Relaxed surfaces of In2RhMg (Fm-3m)

Miller indices refer to the conventional cell with roughly a = 6.5 Å. A slab's termination, or an adsorbate's site, needn't be the most stable one. Unless it was free, the lattice is the bulk crystal's, which may come from another functional.

A (311) slab (28 In, 14 Mg and 14 Rh atoms), relaxed in r2SCAN+rVV10 with the first 22 atoms held:
56
Lattice="8.0833 0 0 2.6944 8.9364 0 0 0 28.2698" pbc="T T F"
In 8.083 2.437 11.647
In 9.431 6.905 11.647
Rh 5.389 3.25 12.145
Rh 6.736 7.718 12.145
In 2.694 4.062 12.642
In 4.042 8.53 12.642
Mg 6.736 0.406 13.14
Mg 8.083 4.874 13.14
In 4.042 1.219 13.637
In 5.389 5.687 13.637
Rh 1.347 2.031 14.135
Rh 2.694 6.499 14.135
In 6.736 2.843 14.632
In 8.083 7.312 14.632
Mg 4.042 3.656 15.13
Mg 5.389 8.124 15.13
In 0 0 15.627
In 1.347 4.468 15.627
Rh 5.389 0.812 16.125
Rh 6.736 5.281 16.125
In 2.694 1.625 16.622
In 4.042 6.093 16.622
Mg 2.787 4 7.348
Mg 5.697 3.149 7.46
In 7.9 5.041 7.677
In 4.712 8.328 7.704
In 6.481 0.395 7.833
Rh 3.776 1.414 8.349
Rh 5.065 5.654 8.345
In 0.815 2.161 8.568
In 2.258 6.648 8.553
Mg 7.101 7.589 9.202
In 3.926 3.666 9.923
Rh 8.019 0.015 10.403
Rh 9.377 4.49 10.412
Mg 2.563 0.852 10.535
In 6.699 5.006 10.504
In 5.43 1.01 10.595
Mg 4.373 6.729 10.588
In 5.347 3.052 17.674
Mg 8.215 3.21 17.735
Mg 9.099 6.27 17.682
In 6.773 7.993 17.765
Rh 2.759 4.047 17.867
Rh 4.095 8.509 17.858
In 6.851 0.396 18.347
Mg 6.372 5.409 19.068
In 1.879 1.901 19.702
In 3.131 6.351 19.717
Rh 7.001 2.648 19.921
Rh 8.407 7.345 19.925
In 4.297 3.667 20.436
In 8.761 4.67 20.566
In 5.573 7.958 20.593
Mg 5.081 0.913 20.81
Mg 7.99 0.062 20.922

A (311) slab (14 In, 7 Mg and 7 Rh atoms), relaxed in r2SCAN+rVV10 with the first 10 atoms held:
28
Lattice="4.6669 0 0 -2.3335 7.7392 0 0 0 27.7723" pbc="T T F"
Rh 0 0 11.647
In 2.333 4.925 12.145
Mg 2.333 2.111 12.642
In 0 7.036 13.14
Rh 0 4.221 13.637
In 0 1.407 14.135
Mg 2.333 6.332 14.632
In 2.333 3.518 15.13
Rh 2.333 0.704 15.627
In 0 5.629 16.125
In 2.333 1.59 7.096
In 2.333 5.268 7.893
In 0 3.459 7.972
Rh 0 6.673 8.04
Mg 0 0.271 8.494
Rh 2.333 3.409 9.98
In 2.333 0.587 10.187
Mg 0 5.442 10.305
In 0 2.628 11.002
Mg 0 2.866 16.831
In 2.333 7.63 17.262
Rh 2.333 4.808 17.451
In 2.333 1.848 18.029
In 0 4.631 19.203
Rh 0 1.7 19.441
In 2.333 6.435 19.982
Mg 2.333 3.339 20.428
Mg 2.333 0.364 20.522
